Relaxed structures: amorphous SiO2/HfO2 with an oxide layer of 75% Th and 25% Li

Each slab has the added oxide between SiO2 below and HfO2 above. Learned potentials melted, quenched and relaxed it. DFT then relaxed only its middle, for up to 12 steps.

A slab (Hf24Li2O109Si24Th6), relaxed in r2SCAN:
165
Lattice="10.5 0 0 0 10.5 0 0 0 29" pbc="T T F"
O 7.549 8.555 5.273
O 10.416 8.448 5.41
O 9.002 6.321 5.454
O 5.518 10.246 5.617
O 6.22 2.295 5.804
Si 8.935 7.883 5.814
O 3.552 1.296 5.914
O 8.865 1.651 5.997
O 2.268 9.375 6.026
O 0.997 1.225 6.143
O 2.024 6.709 6.066
O 0.493 4.634 6.213
Si 5.123 1.172 6.295
O 8.237 4.099 6.264
Si 1.264 8.144 6.313
Si 6.49 9.203 6.352
Si 2.34 0.419 6.548
Si 7.66 2.62 6.516
Si 9.44 5.14 6.482
Si 1.809 5.321 6.933
Si 10.136 1.412 6.968
O 3.163 4.462 7.235
O 5.609 8.139 7.207
O 8.773 8.165 7.422
O 7.305 10.165 7.4
O 9.89 0.076 7.846
O 5.156 1.197 7.932
O 0.75 8.021 7.862
O 10.246 2.674 7.996
O 9.471 5.821 7.96
O 7.465 2.416 8.12
Si 8.641 9.618 8.124
O 2.434 0.303 8.158
O 1.423 5.681 8.486
O 5.323 3.706 8.633
Si 4.047 4.688 8.627
O 4.529 6.225 8.639
Si 0.167 6.698 8.659
Si 5.025 7.752 8.683
Si 6.013 2.256 8.829
O 3.753 8.69 9.1
Si 2.84 9.973 9.504
Si 9.883 2.737 9.654
O 8.581 9.317 9.664
O 6.224 8.023 9.777
O 3.154 4.246 9.918
O 8.975 4.008 9.987
O 10.215 7.083 10.119
O 8.978 1.474 10.348
O 0.86 2.838 10.318
O 1.618 9.292 10.311
O 6.34 1.977 10.366
O 3.548 0.509 10.535
Si 7.377 8.812 10.584
Si 2.09 3.66 11.019
Si 7.572 1.208 11.138
Th 7.556 5.182 11.224
O 6.977 10.174 11.315
O 8.124 7.71 11.521
O 5.631 5.78 11.598
Si 9.77 7.443 11.626
O 1.489 4.853 11.938
O 2.882 2.607 11.972
Si 1.645 9.164 11.962
Si 3.109 0.993 12.071
O 9.673 5.988 12.326
O 0.113 8.614 12.27
O 1.697 0.229 12.445
O 2.86 8.323 12.55
O 7.49 1.684 12.651
O 7.587 4.207 13.127
O 4.153 0.543 13.168
Si 0.475 5.289 13.163
Th 4.893 7.122 13.321
Li 5.92 0.728 13.522
Si 7.347 2.814 13.858
O 10.397 4.044 13.96
O 0.919 6.553 14.014
O 3.494 5.64 14.213
O 6.729 7.746 14.195
O 5.88 2.604 14.479
O 8.406 2.293 14.953
O 5.984 10.393 15.144
O 4.162 7.979 15.289
Th 4.117 3.829 15.485
Hf 2.285 6.792 15.475
Th 3.709 10.223 15.484
O 5.833 5.174 15.745
O 3.274 1.81 15.766
Hf 9.937 3.431 15.799
O 1.724 8.71 15.938
Li 9.817 0.054 16.008
O 0.322 1.719 15.978
O 1.639 4.832 16.083
Th 6.722 8.341 16.387
Th 6.814 1.437 16.869
O 8.182 10.205 16.969
O 8.222 3.594 17.105
O 8.092 6.592 17.162
O 5.231 10.135 17.44
O 5.393 3.326 17.506
O 2.784 6.715 17.501
Hf 6.673 5.165 17.601
O 0.125 3.509 17.746
O 5.536 6.884 17.709
O 0.109 10.236 17.706
Hf 1.214 1.577 17.79
O 0.277 6.85 17.765
O 2.61 0.061 17.884
Hf 1.38 8.623 18.005
O 2.617 3.058 18.103
Hf 1.482 5.101 18.154
O 8.072 1.558 18.919
Hf 9.148 6.846 19.037
O 8.044 8.542 19.002
Hf 9.138 3.374 19.146
Hf 9.095 10.205 19.062
Hf 4.219 3.421 19.219
Hf 4.15 6.867 19.152
Hf 4.194 10.14 19.186
O 8.052 5.068 19.27
O 2.85 8.501 19.346
O 0.163 1.628 19.55
O 2.965 5.142 19.484
O 5.45 5.056 19.527
O 4.99 1.546 19.601
O 0.031 8.601 19.632
O 0.063 5.066 19.655
O 5.316 8.56 19.713
O 4.13 3.328 21.279
O 9.382 3.331 21.269
O 4.131 6.825 21.278
O 9.382 6.824 21.269
O 4.135 10.325 21.277
O 9.385 10.323 21.269
O 1.409 3.319 21.471
O 6.656 3.324 21.474
O 1.409 6.819 21.473
O 6.658 6.822 21.474
O 1.412 10.32 21.468
O 6.659 10.322 21.47
Hf 0.299 1.569 21.753
Hf 5.547 1.572 21.762
Hf 0.296 5.07 21.756
Hf 5.544 5.074 21.764
Hf 0.299 8.569 21.753
Hf 5.547 8.573 21.762
Hf 2.88 3.318 22.863
Hf 8.134 3.323 22.856
Hf 2.881 6.819 22.863
Hf 8.135 6.821 22.858
Hf 2.882 10.319 22.86
Hf 8.136 10.321 22.854
O 4.177 1.572 23.234
O 9.429 1.575 23.223
O 4.175 5.074 23.237
O 9.428 5.075 23.23
O 4.177 8.571 23.234
O 9.43 8.571 23.225
O 1.735 1.567 23.284
O 6.99 1.572 23.284
O 1.734 5.067 23.286
O 6.987 5.072 23.287
O 1.735 8.571 23.284
O 6.989 8.574 23.285

A slab (Hf24Li2O109Si24Th6), relaxed in r2SCAN:
165
Lattice="10.5 0 0 0 10.5 0 0 0 29" pbc="T T F"
O 5.884 4.93 5.279
O 6.747 2.186 5.365
O 7.482 9.965 5.431
O 4.007 6.961 5.564
O 6.456 7.503 5.577
O 4.28 2.982 5.728
O 2.395 1.121 5.847
O 2.08 8.963 5.771
Si 5.82 3.424 5.935
O 1.711 3.65 5.931
O 1.597 6.34 5.901
Si 5.43 6.338 6.007
Si 7.099 0.85 6.232
Si 7.484 8.54 6.243
Si 2.645 7.499 6.253
O 8.898 7.745 6.29
Si 2.865 2.581 6.368
O 9.919 5.189 6.351
Si 1.023 4.974 6.542
Si 1.762 10.338 6.602
O 0.201 0.15 6.931
O 5.765 0.5 7.131
Si 9.241 6.435 7.18
O 8.332 1.097 7.252
O 6.34 3.605 7.476
O 5.428 6.012 7.622
O 7.07 8.876 7.791
O 7.943 5.783 7.871
O 2.886 7.628 7.858
O 3.097 2.569 7.967
O 2.472 10.2 8.046
Si 9.657 0.679 8.062
O 1.308 4.886 8.144
Si 6.574 5.019 8.259
O 10.321 6.966 8.301
Si 6.027 9.979 8.382
Si 3.154 8.936 8.78
O 10.076 2.051 8.856
O 4.735 9.194 8.91
Si 0.456 5.789 9.234
Li 3.29 6.052 9.237
O 9.355 10.009 9.151
O 6.638 0.336 9.576
Si 3.324 2.716 9.559
O 6.375 4.897 9.824
O 3.833 4.244 9.931
O 4.433 1.695 10.098
O 9.81 5.072 10.085
O 1.884 2.462 10.233
O 1.622 6.384 10.173
O 2.638 8.748 10.282
Si 0.334 2.01 10.361
Si 5.029 5.08 10.749
Si 9.712 9.765 10.747
Si 5.779 1.02 10.778
O 4.531 6.583 10.801
O 0.078 8.369 10.792
O 0.243 0.523 10.994
Si 1.529 7.78 11.037
O 6.733 2.224 11.295
O 10.176 2.975 11.478
Si 9.668 4.514 11.647
O 5.36 10.39 11.795
O 8.626 9.522 11.881
O 5.447 4.379 12.146
O 8.099 4.383 12.098
Si 6.795 3.447 12.338
O 2.072 7.595 12.492
Th 4.425 8.465 12.502
O 10.465 5.469 12.634
O 3.228 10.112 13.524
O 6.665 2.84 13.802
Th 8.568 8.014 13.776
O 6.257 8.089 13.825
O 3.994 6.694 13.883
O 1.999 3.58 14.131
Li 3.626 2.477 14.25
Th 1.757 5.888 14.269
O 0.27 7.643 14.729
O 0.76 10.476 14.804
Si 2.411 10.265 14.87
O 7.926 6.363 15.034
Si 6.526 2.87 15.43
O 2.683 1.276 15.53
Th 0.607 2.631 15.467
Th 5.496 6.493 15.48
O 0.044 4.775 15.553
O 8.735 9.072 15.722
O 5.085 2.18 15.781
O 6.439 4.438 15.877
O 2.703 8.989 15.862
O 7.862 2.136 15.971
O 3.412 5.295 16.014
Hf 0.227 9.036 16.174
Th 8.751 5.271 16.924
Hf 3.65 1.938 17.205
O 9.964 2.935 17.397
O 9.896 7.464 17.445
O 2.007 3.286 17.451
O 4.497 7.169 17.523
O 7.145 7.12 17.609
O 9.586 10.493 17.63
O 1.463 10.016 17.671
O 7.029 10.456 17.808
O 1.958 6.983 17.89
Hf 8.285 1.7 17.984
Hf 3.186 5.25 17.999
Hf 8.326 8.814 17.992
O 4.148 0.267 18.123
O 7.528 3.593 18.1
Hf 3.079 8.751 18.071
O 4.497 3.389 18.178
O 9.982 5.222 18.911
Hf 0.584 3.339 19.168
Hf 5.818 7.05 19.239
Hf 0.4 0.022 19.329
Hf 0.443 6.999 19.253
Hf 5.753 10.38 19.34
Hf 6.041 3.794 19.374
O 4.635 5.432 19.41
O 4.567 8.707 19.51
O 9.743 8.747 19.544
O 9.673 1.749 19.553
O 1.771 1.699 19.701
O 6.745 1.746 19.679
O 1.874 5.063 19.672
O 7.089 8.773 19.73
O 7.112 5.444 19.827
O 1.853 8.759 19.775
O 0.66 0.018 21.412
O 5.911 0.016 21.414
O 0.656 3.506 21.423
O 5.907 3.505 21.416
O 0.659 7.004 21.412
O 5.91 7.006 21.41
O 3.185 0.009 21.603
O 8.435 0.012 21.611
O 3.181 3.505 21.616
O 8.432 3.509 21.619
O 3.181 7.002 21.601
O 8.432 7.01 21.608
Hf 2.065 1.756 21.902
Hf 7.317 1.76 21.904
Hf 2.064 5.253 21.901
Hf 7.317 5.258 21.899
Hf 2.069 8.756 21.889
Hf 7.319 8.76 21.898
Hf 4.651 0.005 22.994
Hf 9.904 0.01 22.997
Hf 4.652 3.503 22.999
Hf 9.9 3.508 23.006
Hf 4.649 7.003 22.989
Hf 9.901 7.009 22.994
O 0.693 1.755 23.376
O 3.501 1.751 23.428
O 5.941 1.758 23.373
O 8.753 1.758 23.433
O 0.691 5.26 23.373
O 3.502 5.258 23.425
O 5.94 5.257 23.366
O 8.751 5.264 23.427
O 0.692 8.76 23.357
O 3.502 8.754 23.415
O 5.94 8.757 23.361
O 8.754 8.759 23.425

A slab (Hf24Li2O109Si24Th6), relaxed in r2SCAN:
165
Lattice="10.5 0 0 0 10.5 0 0 0 29" pbc="T T F"
O 0.84 8.941 5.154
O 9.098 7.178 5.396
O 3.725 9.862 5.417
O 5.346 7.885 5.473
O 6.382 10.398 5.607
O 1.665 0.791 5.72
O 8.989 4.465 5.658
O 8.192 1.866 5.813
O 4.191 5.452 5.849
O 2.261 3.598 5.885
O 6.791 5.821 5.873
Si 9.937 8.491 5.933
Si 2.143 9.735 5.858
Si 5.168 9.394 6.04
O 8.937 9.77 6.022
Si 8.383 5.905 6.143
Si 7.77 0.373 6.321
Si 5.375 6.476 6.271
Si 1.586 2.216 6.482
Si 9.028 3.075 6.51
O 0.037 2.566 6.689
Si 2.922 4.879 6.676
O 1.899 6.135 6.915
O 2.336 8.826 7.219
O 10.449 7.977 7.387
Si 1.474 7.513 7.695
O 5.347 9.317 7.669
O 8.534 5.994 7.768
O 7.542 0.557 7.917
O 2.355 1.893 7.869
O 5.153 6.781 7.868
O 8.458 3.424 8.008
O 3.437 4.273 8.107
Si 5.214 8.133 8.784
Si 2.932 2.97 8.922
Si 8.52 4.809 8.878
O 1.478 7.672 9.338
Si 7.292 10.211 9.317
O 1.561 3.641 9.411
O 6.628 8.618 9.504
O 9.894 4.807 9.681
O 7.391 4.944 10.014
O 4.165 7.977 9.983
O 8.641 9.862 10.091
O 6.266 0.631 10.204
O 3.72 2.452 10.192
Si 0.308 3.66 10.319
O 10.131 2.19 10.485
O 0.874 10.227 10.494
Si 1.098 8.607 10.618
Si 0.124 0.91 11.4
Si 3.928 8.456 11.527
Si 7.579 4.938 11.64
O 10.433 8.009 11.553
Si 5.695 0.438 11.719
O 0.864 4.281 11.717
O 2.32 8.425 11.739
O 4.385 9.982 11.666
Th 8.301 8.615 11.958
O 9.033 5.524 12.143
O 6.643 6.224 12.073
O 7.337 3.551 12.343
O 9.454 0.367 12.368
O 1.215 1.553 12.447
Th 3.368 2.875 12.421
O 4.315 4.877 12.386
O 5.36 1.759 12.561
O 6.851 10.226 12.622
O 4.567 7.515 12.659
Si 10.297 4.766 12.851
Si 5.239 6.048 12.933
O 9.82 3.399 13.589
O 0.539 5.913 13.732
Th 7.869 1.805 13.752
O 9.242 8.566 13.905
Th 0.834 8.323 14.03
O 2.973 1.301 14.224
O 2.032 3.732 14.181
Hf 0.854 2.097 14.517
O 5.706 5.767 14.453
O 3.057 8.994 14.894
O 9.55 1.316 15.155
Si 2.913 0.071 15.286
O 7.008 3.193 15.375
Hf 1.343 5.219 15.526
O 6.207 8.049 15.505
O 1.263 0.177 15.569
O 7.114 0.211 15.733
Hf 7.056 5.111 15.747
O 3.17 5.775 15.698
O 0.71 7.239 15.894
O 8.81 5.942 16.02
O 0.358 3.522 16.075
Li 5.936 1.723 16.185
Si 7.033 9.185 16.24
O 3.993 0.505 16.415
Th 4.298 7.311 16.672
O 8.527 8.735 16.757
Th 9.748 0.29 17.233
O 6.163 5.532 17.483
Hf 9.753 7.031 17.458
O 0.857 5.458 17.711
O 6.138 9.179 17.727
O 0.789 1.866 17.909
O 5.656 1.859 18.032
Hf 10.166 3.666 17.983
O 0.336 8.877 17.959
O 8.599 2.415 18.07
O 3.347 8.892 18.086
Hf 4.614 0.065 18.262
Li 4.854 3.72 18.481
O 8.864 5.118 18.506
O 3.6 6.261 18.55
O 8.328 0.101 19.082
O 3.102 3.584 19.134
O 8.485 7.422 19.099
Hf 7.139 1.868 19.339
Hf 7.134 5.649 19.337
Hf 2.123 5.424 19.377
Hf 1.749 9.07 19.367
O 3.175 0.45 19.514
Hf 1.947 2.006 19.504
Hf 7.292 8.932 19.481
O 6.34 3.787 19.829
O 5.938 0.148 19.94
O 0.601 3.71 19.862
O 1.076 7.208 19.912
O 6.038 7.28 19.92
O 0.689 0.212 19.959
O 7.207 1.992 21.548
O 7.211 5.478 21.547
O 7.205 8.98 21.547
O 1.959 1.981 21.556
O 1.961 5.487 21.555
O 1.957 8.983 21.555
O 4.681 1.985 21.742
O 9.933 1.986 21.742
O 4.684 5.484 21.74
O 9.936 5.486 21.747
O 4.68 8.985 21.743
O 9.931 8.985 21.742
Hf 0.55 0.235 22.038
Hf 5.797 0.235 22.031
Hf 0.553 3.735 22.038
Hf 5.804 3.735 22.033
Hf 0.552 7.236 22.04
Hf 5.8 7.235 22.03
Hf 3.219 1.983 23.138
Hf 8.466 1.984 23.132
Hf 3.221 5.483 23.136
Hf 8.465 5.482 23.134
Hf 3.215 8.983 23.139
Hf 8.464 8.983 23.131
O 1.924 0.233 23.51
O 7.174 0.236 23.496
O 1.93 3.736 23.508
O 7.177 3.737 23.509
O 1.927 7.236 23.511
O 7.175 7.232 23.5
O 4.367 0.234 23.563
O 9.614 0.234 23.56
O 4.371 3.734 23.561
O 9.618 3.733 23.562
O 4.369 7.233 23.559
O 9.616 7.236 23.563

A slab (Hf24Li2O109Si24Th6), relaxed in r2SCAN:
165
Lattice="10.5 0 0 0 10.5 0 0 0 29" pbc="T T F"
O 9.739 0.756 5.291
O 1.187 9.284 5.421
O 9.006 8.667 5.619
O 8.738 3.546 5.718
O 8.251 6.157 5.703
Si 10.173 9.781 5.877
O 3.973 8.956 6.02
O 6.047 0.08 6.136
O 2.245 6.961 6.078
Si 9.345 2.083 6.202
O 5.645 2.652 6.228
O 3.972 4.904 6.227
O 6.487 8.022 6.289
Si 2.411 8.58 6.293
Si 8.047 7.609 6.416
Si 8.325 4.835 6.64
O 3.032 2.526 6.745
Si 5.438 9.182 6.695
Si 6.451 1.424 6.94
O 0.265 2.458 6.868
Si 4.377 3.445 6.859
Si 2.793 5.747 7.006
O 8.058 1.578 7.062
Si 1.647 2.975 7.5
O 1.712 4.614 7.478
O 6.914 4.845 7.486
O 10.213 9.863 7.498
O 9.506 5.06 7.752
O 2.159 9.079 7.829
O 8.411 7.379 8.025
O 3.34 6.514 8.319
O 5.422 9.258 8.339
O 4.755 3.789 8.419
O 0.404 7.352 8.422
Si 0.667 8.96 8.442
O 5.941 1.275 8.473
Si 9.608 6.411 8.65
O 1.731 2.239 8.929
Si 6.05 4.673 8.867
Si 6.178 10.343 9.314
O 5.589 6.11 9.438
O 7.808 10.243 9.564
Si 4.033 6.561 9.775
O 10.415 9.265 9.906
O 6.934 3.969 10.005
O 9.477 6.026 10.196
O 3.836 8.097 10.231
Si 1.548 2.024 10.523
Si 8.911 9.592 10.579
O 1.694 0.461 10.725
Li 4.139 3.798 10.77
O 5.5 10.066 10.755
O 3.521 5.584 10.935
O 0.072 2.543 11.037
O 8.191 8.171 11.026
O 2.745 2.751 11.405
Si 4.588 8.873 11.441
Si 8.771 6.738 11.456
Si 6.992 4.327 11.597
O 7.571 5.808 11.963
O 9.32 10.272 11.969
O 8.168 3.305 12.123
O 5.528 4.227 12.204
Si 9.833 3.225 12.312
O 5.251 7.746 12.407
O 3.492 9.602 12.388
O 0.075 4.659 12.47
Th 1.161 9.87 12.521
O 9.776 7.043 12.709
Si 2.981 2.437 13.059
O 1.87 6.637 13.177
Th 4.077 5.836 13.264
O 1.77 1.419 13.442
O 4.382 1.724 13.376
Si 0.416 5.984 13.371
O 6.622 10.493 13.549
O 9.822 2.478 13.73
O 2.834 3.88 13.828
Th 7.92 8.832 14.238
O 10.291 9.183 14.304
Th 7.444 1.964 14.45
Th 4.471 10.256 14.484
O 2.277 9.479 14.77
O 0.071 5.608 14.909
O 6.171 3.592 14.998
O 5.814 8.467 15.139
O 4.833 5.964 15.505
Si 0.841 9.467 15.528
O 8.318 10.497 15.639
Th 0.654 3.109 15.652
O 5.655 1.075 15.932
O 0.553 0.498 16.048
O 8.189 7.282 16.011
O 8.885 2.513 16.153
Hf 5.154 4.231 16.549
O 0.743 8.163 16.488
O 2.364 2.263 16.584
Hf 9.972 6.661 16.749
Hf 6.001 7.384 16.865
Hf 9.146 0.855 17.29
O 6.621 5.252 17.445
O 0.232 4.86 17.472
O 6.421 9.279 17.532
O 3.527 4.749 17.664
Hf 5.547 0.756 17.847
O 3.619 10.411 17.841
O 4.378 7.604 18
Hf 1.784 0.978 18.088
O 0.016 2.255 18.1
Li 2.832 6.418 18.103
O 5.078 2.701 18.197
O 0.131 10.181 18.185
O 7.514 0.809 18.449
O 9.655 7.327 18.58
O 6.962 7.293 19.043
O 2.026 7.694 19.238
Hf 0.366 3.89 19.29
Hf 3.591 8.901 19.337
O 2.168 2.45 19.38
Hf 3.692 3.773 19.371
Hf 7.194 5.407 19.351
Hf 7.249 9.24 19.403
Hf 0.294 8.687 19.469
O 9.04 4.732 19.846
O 1.985 4.919 19.909
O 5.43 10.064 19.868
O 2.009 10.171 19.891
O 5.406 4.895 19.966
O 9.027 9.776 20.017
O 0.218 3.588 21.559
O 3.743 3.589 21.561
O 7.231 3.586 21.564
O 0.233 8.839 21.557
O 3.753 8.84 21.554
O 7.243 8.838 21.559
O 0.234 0.866 21.75
O 3.739 0.868 21.748
O 7.237 0.868 21.756
O 0.235 6.114 21.757
O 3.741 6.115 21.758
O 7.237 6.117 21.763
Hf 1.986 5.008 22.041
Hf 8.983 5.002 22.047
Hf 1.987 10.257 22.034
Hf 5.489 10.253 22.038
Hf 8.985 10.252 22.04
Hf 5.489 5.002 22.05
Hf 0.23 2.34 23.142
Hf 3.735 2.338 23.142
Hf 7.233 2.339 23.149
Hf 0.239 7.591 23.143
Hf 3.744 7.593 23.142
Hf 7.242 7.593 23.149
O 1.978 3.638 23.509
O 5.483 3.636 23.527
O 8.977 3.636 23.525
O 1.994 8.891 23.506
O 5.494 8.89 23.517
O 8.99 8.889 23.52
O 1.984 1.198 23.56
O 5.481 1.193 23.565
O 8.986 1.193 23.567
O 5.488 6.448 23.574
O 8.992 6.446 23.571
O 1.99 6.452 23.566

A slab (Hf24Li2O109Si24Th6), relaxed in r2SCAN:
165
Lattice="10.5 0 0 0 10.5 0 0 0 29" pbc="T T F"
O 8.508 2.124 5.284
O 2.84 7.321 5.334
O 8 7.351 5.295
O 0.157 7.94 5.251
O 0.565 1.267 5.438
O 2.162 9.77 5.448
O 5.884 2.443 5.523
O 5.411 6.386 5.499
O 9.048 9.944 5.649
O 3.276 1.653 5.655
O 7.429 4.682 5.652
Si 1.643 8.293 5.831
Si 9.534 1 5.917
Si 9.2 8.319 5.901
Si 7.337 3.072 5.957
Si 6.974 6.236 5.97
Si 1.981 0.748 6.064
Si 3.934 6.487 6.193
O 3.195 5.057 6.418
Si 4.66 1.943 6.473
O 4.979 0.571 7.289
O 1.437 8.235 7.428
O 9.583 1.3 7.52
O 9.196 7.953 7.504
O 7.467 2.858 7.565
O 4.41 3.12 7.562
O 7.012 6.582 7.572
O 4.149 7.168 7.635
O 1.915 0.639 7.709
Si 3.121 4.091 7.706
O 1.792 3.168 7.838
O 7.395 0.229 8.135
Si 8.22 1.629 8.323
Si 5.835 0.018 8.542
Si 8.152 7.243 8.532
Si 1.863 1.843 8.801
O 0.715 6.395 8.944
Si 1.295 7.893 8.95
O 3.318 5.073 9.006
Si 3.907 6.639 9.143
O 8.726 5.859 9.189
O 5.239 9.355 9.436
O 5.761 1.392 9.61
O 0.489 9.101 9.622
O 3.198 1.978 9.719
O 2.739 7.681 9.712
O 7.716 8.175 9.73
O 8.579 2.038 9.837
O 0.824 1.282 9.882
Si 10.118 5.816 9.959
Si 4.674 2.37 10.13
O 4.964 6.525 10.323
O 10.495 4.34 10.425
Si 0.523 10.358 10.632
Li 3.547 9.153 10.741
O 4.822 3.468 11.201
O 10.143 6.853 11.211
O 9.577 0.082 11.307
Si 8.953 1.616 11.375
Th 6.441 8.103 11.538
O 1.676 9.965 11.716
Si 0.248 3.958 12.001
O 10.152 2.473 12.104
O 7.699 1.709 12.312
O 1.817 4.161 12.276
Th 3.719 5.269 12.264
O 3.959 8.037 12.328
O 6.183 9.993 12.387
O 5.913 5.754 12.835
Si 9.788 6.622 12.79
O 9.873 4.992 12.933
O 8.353 7.317 13.09
Hf 1.443 9.116 13.521
O 0.494 7.386 13.585
Si 4.183 8.039 13.935
Th 6.681 0.951 14.112
Si 5.943 4.755 14.123
O 6.996 3.537 14.204
O 4.414 4.205 14.198
O 3.514 6.624 14.368
O 5.677 8.3 14.416
O 0.295 10.163 14.492
O 3.163 9.157 14.626
O 8.037 9.928 15.21
Th 7.694 7.681 15.423
O 4.98 0.669 15.503
O 6.35 5.532 15.516
O 9.101 5.804 15.464
O 1.526 4.79 15.667
O 0.745 2.073 15.822
O 8.214 2.038 15.889
Hf 8.094 4.09 15.895
Th 9.785 0.434 16.334
Si 1.077 3.458 16.491
Th 3.635 5.684 16.485
Hf 4.123 9.754 16.529
Hf 0.161 6.203 16.814
O 9.784 8.027 16.811
O 4.566 7.778 16.885
O 10.149 4.091 17.127
O 1.991 6.763 17.311
O 2.419 9.943 17.47
O 2.232 3.316 17.65
O 7.29 7.527 17.622
O 7.433 4.198 17.716
Li 7.346 2.139 17.782
O 5.493 9.831 18.11
O 8.973 9.971 18.332
O 9.134 2.14 18.483
O 5.607 2.237 18.527
O 5.038 5.777 18.532
O 9.705 6.07 18.653
Hf 5.567 7.776 18.748
Hf 8.976 8.004 18.832
Hf 9.197 4.084 19.137
Hf 5.672 4.048 19.346
O 0.865 0.812 19.436
Hf 2.116 9.631 19.428
Hf 2.168 2.435 19.465
Hf 5.473 0.581 19.661
O 3.426 0.82 19.707
Hf 9.252 0.706 19.838
O 0.327 8.629 19.867
O 3.896 8.55 19.881
O 0.419 3.396 19.987
O 3.843 3.458 20.019
O 7.267 8.243 19.966
O 7.468 3.673 20.095
O 7.34 0.886 20.156
O 2.125 4.679 21.614
O 5.622 4.686 21.611
O 9.123 4.68 21.609
O 2.126 9.928 21.613
O 5.623 9.935 21.61
O 9.12 9.931 21.61
O 2.122 2.15 21.806
O 5.622 2.158 21.804
O 9.124 2.153 21.806
O 2.122 7.4 21.807
O 5.623 7.408 21.81
O 9.123 7.403 21.8
Hf 0.374 3.267 22.095
Hf 3.872 3.271 22.095
Hf 7.373 3.271 22.093
Hf 0.373 8.517 22.092
Hf 3.871 8.52 22.097
Hf 7.373 8.521 22.093
Hf 2.122 0.681 23.197
Hf 5.622 0.685 23.194
Hf 9.121 0.682 23.195
Hf 2.122 5.931 23.199
Hf 5.622 5.934 23.198
Hf 9.122 5.933 23.193
O 0.372 1.828 23.625
O 3.872 1.83 23.621
O 7.371 1.832 23.619
O 0.372 4.637 23.567
O 3.874 4.638 23.57
O 7.373 4.639 23.566
O 0.37 7.079 23.621
O 3.87 7.08 23.625
O 7.375 7.081 23.62
O 0.371 9.887 23.564
O 3.874 9.889 23.57
O 7.373 9.889 23.568

A slab (Hf24Li2O109Si24Th6), relaxed in r2SCAN:
165
Lattice="10.5 0 0 0 10.5 0 0 0 29" pbc="T T F"
O 2.934 7.616 5.094
O 2.021 5.082 5.248
O 2.283 10.496 5.463
O 10.009 3.853 5.613
O 4.697 5.555 5.652
Si 3.159 6.142 5.778
O 1.854 2.555 5.868
O 7.084 4.106 5.869
Si 1.091 3.98 6.046
Si 2.674 8.983 5.976
O 6.705 0.15 6.227
Si 2.622 1.268 6.446
O 4.266 1.364 6.434
O 9.384 10.019 6.423
Si 8.585 3.684 6.46
Si 6.032 5.204 6.542
O 4.204 9.258 6.554
Si 5.177 0.056 6.833
O 8.49 2.088 6.803
O 6.965 6.523 6.796
O 1.292 8.655 6.808
Si 8.154 0.487 6.954
O 9.471 7.399 7.026
Si 10.236 8.835 7.219
O 2.877 6.383 7.365
O 1.141 4.42 7.613
O 8.774 4.814 7.64
Si 8.352 6.4 7.658
O 2.164 1.002 8.006
O 5.543 4.683 8.016
Si 2.068 5.465 8.429
O 5.476 10.496 8.396
O 8.065 0.122 8.532
O 10.206 9.215 8.8
O 1.031 6.347 9.249
O 8.138 6.907 9.188
O 3.23 4.768 9.305
Si 6.712 0.176 9.5
Si 4.844 4.816 9.476
Si 1.56 1.144 9.552
O 10.441 0.958 9.754
Li 4.205 10.337 9.805
O 6.824 1.675 10.102
O 2.322 10.26 10.122
O 5.298 6.183 10.215
Si 9.925 9.955 10.181
O 1.815 2.53 10.368
O 5.258 3.666 10.496
Si 8.515 7.514 10.649
O 6.132 9.665 10.603
O 8.592 9.152 10.662
Si 0.93 6.47 10.856
Si 5.685 2.264 11.149
O 4.494 1.169 11.15
O 9.894 6.835 11.175
O 1.945 7.695 11.202
Si 1.869 9.304 11.413
O 1.43 5.059 11.467
O 0.313 9.686 11.53
Si 1.579 3.435 11.74
Si 5.767 6.649 11.691
O 7.348 7.045 11.672
O 4.769 7.827 12.206
O 0.165 3.061 12.497
O 2.77 9.749 12.64
O 6.266 2.271 12.652
Th 5.223 10.146 12.725
O 2.765 3.18 12.774
O 5.666 5.685 13.005
O 9.014 8.262 13.609
O 7.463 0.14 13.709
Si 10.232 3.559 13.987
Hf 4.109 6.75 14.022
O 9.772 5.115 14.055
O 2.171 7.349 14.207
O 4.143 0.962 14.258
Si 8.283 9.425 14.426
Th 7.943 6.408 14.606
O 4.395 8.729 14.614
Hf 3.072 2.63 14.683
O 9.115 2.572 14.654
O 1.507 1.119 14.947
Th 6.755 2.109 14.904
O 5 3.376 14.987
O 1.003 3.562 15.049
O 3.328 5.131 15.026
O 7.003 8.527 14.985
Th 2.305 9.59 14.955
O 9.269 10.008 15.632
O 5.363 6.668 15.669
Th 1.163 5.919 15.792
O 7.294 4.671 16.072
O 9.481 7.093 16.088
O 6.028 0.349 16.322
Hf 5.47 8.777 16.425
Th 10.364 1.545 16.515
Hf 4.979 4.823 16.463
O 1.536 8.046 16.781
O 3.696 9.976 16.83
O 3.295 2.306 16.851
Hf 9.914 8.669 17.312
O 6.01 2.867 17.359
O 3.394 5.012 17.642
O 7.107 8.442 17.552
O 0.865 10.226 17.627
Hf 4.745 1.16 17.792
O 0.535 5.586 17.799
O 8.863 2.661 17.905
O 0.806 2.919 17.916
Hf 7.446 3.987 18.15
O 4.443 7.992 18.192
O 6.036 5.595 18.252
Hf 2.585 9.069 18.403
O 8.794 10.036 18.466
Hf 2.625 3.425 18.556
Si 7.317 9.492 18.769
O 6.229 0.202 19.017
O 10.048 7.899 19.1
O 4.324 2.619 19.299
O 3.689 10.472 19.402
Hf 0.254 6.155 19.642
Hf 5.255 6.774 19.631
Hf 10.304 2.8 19.765
O 1.663 1.768 19.911
O 1.741 4.663 19.933
O 2.309 7.816 19.936
O 9.338 4.718 19.974
O 6.918 3.869 20.131
O 6.763 8.588 20.068
Li 10.041 10.045 20.055
O 9.147 1.371 20.314
O 4.276 5.346 20.785
Hf 5.171 10.034 20.888
Hf 5.177 3.322 20.997
O 6.629 6.445 21.227
O 5.859 1.511 21.388
O 4.61 8.008 21.49
O 1.083 9.817 21.488
O 0.718 3.173 21.614
O 0.937 6.433 21.628
O 9.094 9.792 21.612
Hf 2.294 1.181 21.75
Hf 7.9 1.038 21.902
O 3.342 2.999 21.903
Hf 2.237 4.793 21.928
Hf 7.933 4.861 21.868
O 8.979 6.651 21.866
Hf 2.525 8.217 21.937
O 8.588 2.956 22.107
O 3.521 10.141 22.175
Hf 7.596 8.16 22.273
O 6.593 9.954 22.271
O 6.024 4.373 22.648
Hf 5.15 6.237 22.727
O 3.155 6.384 22.988
Hf 10.401 9.89 23.201
Hf 10.225 3.005 23.308
Hf 10.34 6.543 23.327
O 1.113 1.222 23.413
O 9.109 1.04 23.595
O 1.106 4.648 23.636
O 9.129 4.831 23.648
O 1.194 8.269 23.567
O 6.426 7.364 23.678
O 9.167 8.301 23.752
